Relaxed point defects in Ti4NC3 (Pm-3m)

Each is one defect in a periodic cell, named by the atoms that it adds and removes. Nearby atoms may have rearranged, and its site needn't be the most stable one. Unless it was free, the lattice is the bulk crystal's, which may come from another functional.

Cu in place of one Ti atom (C27CuN9Ti35), relaxed in PBEsol:
72
Lattice="0 -4.2689 -8.5378 -8.5378 0 4.2689 -4.2689 8.5378 0" pbc="T T T"
C -2.137 -0.009 -8.529
Ti -4.326 -2.141 -6.406
N -2.277 -2.132 -6.405
C -4.282 0.015 -6.404
Ti -2.15 -0.04 -6.405
N -6.404 2.139 -6.401
Ti -4.273 2.139 -6.399
Ti -6.421 4.301 -6.402
C -4.269 4.279 -6.404
C -8.544 -2.134 -4.255
C -4.269 -2.134 -4.269
Ti -2.137 -2.134 -4.312
C -6.407 -0.009 -4.259
Ti -4.269 -0.001 -4.268
C -2.132 -0.008 -4.28
C -8.539 2.132 -4.263
Ti -6.403 2.134 -4.269
C -4.267 2.137 -4.274
C -10.675 4.277 -4.258
Ti -8.537 4.27 -4.269
C -6.399 4.278 -4.279
Ti -4.265 4.293 -4.292
Ti -8.538 -4.244 -4.242
Ti -6.4 -2.135 -4.226
Ti -8.541 -0.024 -4.246
Ti -10.67 2.133 -4.246
Cu -8.538 -2.134 -2.134
N -6.261 -2.137 -2.133
C -8.538 -0.01 -2.133
Ti -6.386 -0.032 -2.135
C -4.256 0.004 -2.136
Ti -2.12 0.007 -2.136
N -10.672 2.134 -2.134
Ti -8.534 2.13 -2.139
N -6.403 2.13 -2.137
Ti -4.263 2.14 -2.145
N -2.136 2.135 -2.134
Ti -10.656 4.309 -2.133
C -8.524 4.254 -2.134
Ti -6.386 4.279 -2.141
C -4.267 4.271 -2.138
Ti -8.481 6.409 -2.132
N -6.383 6.405 -2.138
Ti -4.257 6.41 -2.13
C -8.532 -2.135 -0.013
Ti -8.537 -0.024 -0.026
C -6.405 -0.01 -0.009
Ti -4.269 0 0
C -2.133 0.01 0.009
Ti -10.675 2.136 -0.022
C -8.54 2.131 0.005
Ti -6.414 2.129 -0.021
C -4.284 2.135 -0.006
Ti -2.154 2.135 0.029
C -10.67 4.278 -0.009
Ti -8.53 4.271 0
C -6.403 4.269 0
Ti -4.277 4.267 0
Ti -10.652 6.403 -0.029
C -8.523 6.403 0.006
Ti -6.392 6.409 0.021
C -4.266 6.407 -0.005
C -8.538 0 2.134
Ti -6.418 -0.007 2.136
Ti -8.549 2.128 2.13
N -6.424 2.133 2.138
Ti -10.672 4.269 2.134
C -8.54 4.267 2.138
Ti -6.42 4.259 2.141
N -10.67 6.403 2.134
Ti -8.544 6.398 2.145
C -8.551 8.533 2.136

Cu in place of one C atom (C26CuN9Ti36), relaxed in PBEsol:
72
Lattice="0 -4.2689 -8.5378 -8.5378 0 4.2689 -4.2689 8.5378 0" pbc="T T T"
C -4.273 -4.266 -6.399
Ti -4.274 -2.141 -6.393
N -2.132 -2.133 -6.399
C -4.265 0.002 -6.402
Ti -2.135 -0.019 -6.39
N -6.399 2.137 -6.404
Ti -4.257 2.145 -6.411
Ti -6.4 4.271 -6.402
C -4.258 4.27 -6.405
C -8.531 -2.141 -4.268
C -4.27 -2.135 -4.267
Ti -2.111 -2.113 -4.266
Ti -6.395 -1.945 -4.262
Ti -8.534 0.002 -4.268
C -6.399 0.032 -4.273
Ti -4.248 0.021 -4.271
C -2.131 0 -4.269
Ti -10.673 1.948 -4.273
C -8.538 2.144 -4.267
Ti -6.383 2.133 -4.265
C -4.262 2.137 -4.265
Cu -10.67 4.27 -4.268
Ti -8.354 4.271 -4.264
C -6.372 4.278 -4.265
Ti -2.129 2.125 -4.247
Ti -4.272 4.272 -4.247
Ti -2.148 0.006 -2.153
Ti -8.528 -2.143 -2.14
N -6.399 -2.128 -2.133
C -8.535 0.004 -2.131
Ti -6.4 0.026 -2.135
C -4.268 0.005 -2.135
N -10.67 2.13 -2.126
Ti -8.548 2.147 -2.14
N -6.396 2.142 -2.136
Ti -4.265 2.136 -2.133
N -2.135 2.131 -2.131
C -8.536 4.271 -2.134
Ti -6.383 4.267 -2.114
C -4.263 4.268 -2.132
Ti -8.536 6.396 -2.141
N -6.4 6.405 -2.133
Ti -4.264 6.415 -2.125
Ti -10.668 4.266 -1.943
C -8.535 -2.131 0.002
Ti -8.553 0.005 -0.02
C -6.405 0.003 -0.029
Ti -4.259 0.001 -0.019
C -2.16 -0.005 -0.001
Ti -0.178 0.002 -0.002
C -8.534 2.136 0.001
Ti -6.402 2.148 -0.02
C -4.268 2.135 -0.001
Ti -2.148 2.14 -0.001
C -2.132 4.24 0.006
C -10.664 4.27 0.031
Ti -8.516 4.268 0.023
C -6.4 4.273 0.002
Ti -4.283 4.252 0.005
Ti -10.669 6.405 0.001
C -8.533 6.404 0.001
Ti -6.419 6.386 -0.001
C -4.262 6.408 0.001
Ti -6.4 0.006 1.945
C -8.533 0.002 2.137
Ti -8.52 2.126 2.143
N -6.399 2.143 2.129
Ti -10.669 4.247 2.137
C -8.533 4.27 2.134
Ti -6.396 4.292 2.124
N -10.67 6.401 2.135
Ti -8.54 6.416 2.143

Cu in place of one N atom (C27CuN8Ti36), relaxed in PBEsol:
72
Lattice="0 -4.2689 -8.5378 -8.5378 0 4.2689 -4.2689 8.5378 0" pbc="T T T"
Ti -4.241 -2.13 -6.417
N -2.168 -2.136 -6.405
C -4.266 0.002 -6.404
Ti -2.146 0.027 -6.404
N -6.401 2.137 -6.401
Ti -4.287 2.122 -6.405
Ti -6.412 4.244 -6.403
C -8.531 4.269 -6.403
C -4.269 4.269 -6.403
Ti -6.397 -2.129 -4.487
Ti -8.529 -4.257 -4.26
C -8.537 -2.132 -4.271
C -4.267 -2.132 -4.269
Ti -2.131 -2.132 -4.267
C -10.671 0.001 -4.268
Ti -8.525 -0.005 -4.263
C -6.399 0.006 -4.27
Ti -4.272 -0.003 -4.259
C -2.132 0.006 -4.266
Ti -10.671 2.121 -4.292
C -8.532 2.136 -4.271
Ti -6.399 2.149 -4.295
C -4.265 2.137 -4.268
C -10.669 4.27 -4.266
Ti -8.54 4.277 -4.262
C -6.399 4.267 -4.269
Ti -4.258 4.276 -4.277
Ti -2.132 2.124 -4.24
Ti -8.754 -2.13 -2.136
Cu -6.401 -2.133 -2.133
C -8.535 0 -2.134
C -4.262 0.004 -2.132
Ti -2.119 0.029 -2.132
Ti -6.396 0.22 -2.13
N -10.671 2.1 -2.129
Ti -8.534 2.136 -2.133
N -2.13 2.135 -2.134
N -6.397 2.173 -2.137
Ti -4.244 2.151 -2.13
Ti -10.672 4.051 -2.136
Ti -6.385 4.247 -2.131
C -8.533 4.272 -2.133
C -4.265 4.27 -2.131
Ti -8.317 6.403 -2.13
N -6.364 6.409 -2.131
Ti -4.29 6.403 -2.118
Ti -8.528 -0.004 -0.005
C -6.399 0.003 0
Ti -4.27 -0.007 -0.005
C -2.131 0.002 0.001
C -8.536 2.137 0.005
C -4.265 2.139 0
Ti -2.146 2.14 -0.02
Ti -6.397 2.151 0.026
C -10.669 4.267 0.003
Ti -8.544 4.278 -0.004
C -6.398 4.272 0.002
Ti -4.265 4.271 0.001
C -12.802 6.405 0.003
C -8.532 6.405 0.005
Ti -6.385 6.402 0.023
C -4.266 6.403 0.002
Ti -10.671 6.402 0.22
C -8.538 0.004 2.137
Ti -6.4 0.002 2.136
Ti -8.562 2.138 2.124
N -6.404 2.139 2.099
C -8.534 4.271 2.136
Ti -6.397 4.292 2.121
Ti -8.507 6.404 2.148
Ti -10.672 4.249 2.15
N -10.665 6.403 2.172
